Relaxed surfaces of Ru7Nb9O32 (Fmm2)

Miller indices refer to the conventional cell with roughly a = 13.7 Å, b = 13.7 Å, c = 11.7 Å. A slab's termination, or an adsorbate's site, needn't be the most stable one. Unless it was free, the lattice is the bulk crystal's, which may come from another functional.

A (110) slab (27 Nb, 96 O and 21 Ru atoms, net moment 17 μB), relaxed in r2SCAN with the first 64 atoms held:
144
Lattice="9.6243 0 0 0 11.6661 0 0 0 28.8839" pbc="T T F"
O 3.815 1.392 11.809
O 8.673 1.444 11.771
O 3.762 4.387 11.84
O 3.824 7.226 11.817
O 8.691 10.138 11.753
O 8.577 4.333 11.867
O 8.593 7.288 11.851
O 3.792 10.22 11.87
O 1.396 2.839 12.245
O 6.165 2.947 12.228
O 1.372 5.829 12.221
O 6.191 8.78 12.202
O 1.376 11.612 12.225
O 6.273 11.607 12.244
O 6.207 5.774 12.31
O 1.432 8.661 12.281
Ru 7.218 1.502 13.225
Ru 2.372 4.358 13.222
Nb 2.374 7.139 13.224
Nb 7.272 10.049 13.17
Nb 2.406 1.306 13.256
Nb 7.132 4.216 13.311
Ru 7.186 7.335 13.256
Ru 2.408 10.191 13.258
O 3.348 2.828 14.2
O 8.131 5.774 14.237
O 3.384 8.672 14.235
O 8.197 11.607 14.17
O 8.213 2.947 14.279
O 3.403 5.779 14.255
O 8.239 8.78 14.252
O 3.408 11.662 14.259
O 5.811 1.455 14.629
O 0.988 4.387 14.611
O 1.017 10.22 14.641
O 5.827 10.166 14.614
O 0.956 1.392 14.664
O 5.713 4.305 14.728
O 0.965 7.226 14.672
O 5.731 7.277 14.709
Nb 4.793 2.684 15.646
Ru 9.605 2.922 15.646
Nb 9.605 5.667 15.646
Nb 4.793 5.889 15.646
Ru 9.605 8.755 15.646
Nb 4.793 8.925 15.646
Nb 9.605 11.5 15.646
Ru 4.793 11.61 15.646
O 8.629 1.392 16.629
O 3.873 4.305 16.565
O 8.621 7.226 16.621
O 3.854 7.277 16.583
O 3.774 1.455 16.663
O 8.598 4.387 16.682
O 3.758 10.166 16.679
O 8.568 10.22 16.652
O 1.373 2.947 17.014
O 6.182 5.779 17.038
O 1.347 8.78 17.04
O 6.178 11.662 17.033
O 6.237 2.828 17.093
O 1.455 5.774 17.056
O 6.202 8.672 17.057
O 1.388 11.607 17.122
O 2.046 5.822 7.221
O 6.659 8.66 7.341
O 1.896 8.767 7.304
O 6.622 0 7.399
O 1.85 2.943 7.382
O 6.65 2.862 7.366
O 6.557 5.819 7.391
O 1.89 11.636 7.432
Ru 2.706 1.456 8.36
Nb 2.289 4.423 8.385
Nb 6.983 1.45 8.475
Ru 7.327 4.36 8.542
Nb 6.978 7.238 8.477
Ru 2.555 7.277 8.509
Nb 2.248 10.123 8.475
Ru 7.299 10.14 8.508
O 3.525 3.014 9.248
O 8.299 0.037 9.334
O 8.326 5.921 9.264
O 3.496 8.85 9.348
O 3.556 11.54 9.339
O 8.33 2.768 9.378
O 3.529 5.72 9.376
O 8.32 8.623 9.375
O 0.935 4.383 9.764
O 5.949 4.385 9.836
O 1.127 7.276 9.776
O 5.944 10.21 9.827
O 5.703 1.442 9.874
O 5.698 7.268 9.887
O 0.908 10.149 9.854
O 0.958 1.454 9.98
Nb 9.597 0.064 10.789
Ru 4.794 2.985 10.814
Ru 9.599 5.87 10.797
Nb 0.011 8.488 10.83
Ru 4.8 8.811 10.836
Nb 9.609 3.042 10.876
Nb 4.833 5.635 10.892
Nb 4.819 11.476 10.874
Nb 7.165 1.303 17.967
Nb 2.433 4.184 17.976
Nb 7.22 7.084 18.029
Ru 2.409 7.395 18.036
Ru 2.381 1.529 18.084
Ru 7.222 4.437 18.115
Nb 2.321 10.028 18.096
Ru 7.174 10.244 18.068
O 3.546 2.938 19.047
O 3.303 5.823 18.963
O 3.292 11.648 19.019
O 8.16 2.915 19.073
O 8.337 5.835 19.107
O 8.125 8.701 19.054
O 3.514 8.786 19.077
O 8.29 11.631 19.103
O 5.956 1.347 19.522
O 1.13 4.244 19.52
O 5.902 7.2 19.46
O 1.094 7.399 19.546
O 5.928 4.493 19.636
O 5.916 10.302 19.6
O 1.074 1.462 19.69
O 1.091 10.171 19.652
Ru 4.928 2.913 20.346
Ru 4.921 8.746 20.342
Nb 9.481 3.028 20.393
Ru 0.119 5.815 20.383
Nb 4.57 5.8 20.391
Nb 9.445 8.582 20.401
Nb 4.595 11.641 20.401
Nb 9.551 0.01 20.463
O 4.284 1.424 21.506
O 8.991 1.466 21.508
O 4.11 4.385 21.461
O 4.291 7.242 21.506
O 4.196 10.229 21.505
O 9.078 10.163 21.508
O 9.178 4.333 21.64
O 9.036 7.275 21.604

A (111) slab (18 Nb, 64 O and 14 Ru atoms, net moment 8 μB), relaxed in r2SCAN with the first 36 atoms held:
96
Lattice="8.9596 0 0 -3.7975 8.1227 0 0 0 29.0721" pbc="T T F"
O 6.139 0.567 12.07
O -0.291 4.658 12.083
Nb -1.108 6.406 12.121
Ru 5.199 2.39 12.191
O 1.67 0.087 12.355
O 4.215 4.222 12.369
O 1.769 2.858 12.911
O 4.343 6.986 13.048
Ru -0.275 3.001 13.13
Nb 2.417 6.929 13.109
O 6.652 3.107 13.295
O 0.37 7.135 13.328
O 4.215 1.809 13.938
Nb 3.415 3.524 13.935
O -2.119 5.892 13.871
Ru -3.119 7.684 14.087
O -0.291 1.371 14.22
O 2.359 5.285 14.258
O -0.093 4.107 14.832
O 2.437 8.101 14.814
Nb 6.876 4.152 14.902
Ru 4.185 0.161 15.051
O 4.873 4.309 15.142
O 2.144 0.279 15.158
O 2.359 3.105 15.675
Nb 7.851 0.697 15.833
O 4.903 7.086 15.818
Nb 1.328 4.85 15.975
O 6.841 2.505 16.074
O 0.424 6.536 16.135
O 4.343 1.308 16.739
Nb 2.417 1.387 16.712
O -1.997 5.294 16.657
Ru 4.926 5.432 16.87
O 0.37 1.504 16.989
O 2.892 5.502 16.978
O 3.493 7.702 7.255
O 1.229 3.211 7.354
O 0.145 7.853 7.444
O 6.373 3.769 7.746
Ru -0.623 3.444 7.868
Nb 1.777 7.411 8.034
O -3.001 6.473 8.15
O 3.764 2.393 8.218
Nb 2.545 3.632 8.644
O 1.713 5.622 8.601
Nb 5.015 8.004 8.551
O 8.023 1.746 8.723
Nb 6.005 4.796 9.219
O -0.89 4.734 9.269
O 5.554 0.554 9.411
O 1.436 0.725 9.402
Ru 3.506 0.733 9.401
O 4.086 4.783 9.498
O 4.109 7.588 10.096
O 1.561 3.434 10.249
Ru 0.615 5.28 10.394
O 6.113 3.103 10.477
O -0.311 7.146 10.524
Nb 7.005 1.451 10.588
O 6.234 5.821 11.011
O 3.657 1.732 11.149
Nb 1.776 1.621 11.228
Ru 4.171 5.897 11.302
O -0.305 1.854 11.435
O 2.122 5.951 11.479
O 6.829 0.191 17.572
O 0.415 4.329 17.581
Ru 5.821 1.981 17.764
O -1.431 7.849 17.938
O 4.904 3.799 17.988
Nb -0.685 6.083 17.973
O 2.448 2.514 18.442
Nb 3.174 6.615 18.533
O 5.087 6.572 18.61
Ru 0.43 2.651 18.707
O 1.056 6.682 18.811
O 7.335 2.603 18.918
O 4.856 1.362 19.489
Nb 3.992 3.058 19.626
O 0.458 0.946 19.733
O -1.42 5.422 19.671
Ru -2.303 7.305 19.701
O 3.108 5.032 19.779
O 3.009 7.724 20.287
O 0.497 3.699 20.429
Nb -1.573 3.556 20.5
Ru 0.847 7.768 20.506
O 5.594 3.782 20.742
O -0.92 7.999 20.75
Nb 8.287 0.41 21.096
O 2.983 2.945 21.195
Ru 1.925 4.603 21.252
O 1.138 6.219 21.533
O -3.363 7.209 21.635
O 7.725 2.097 21.817
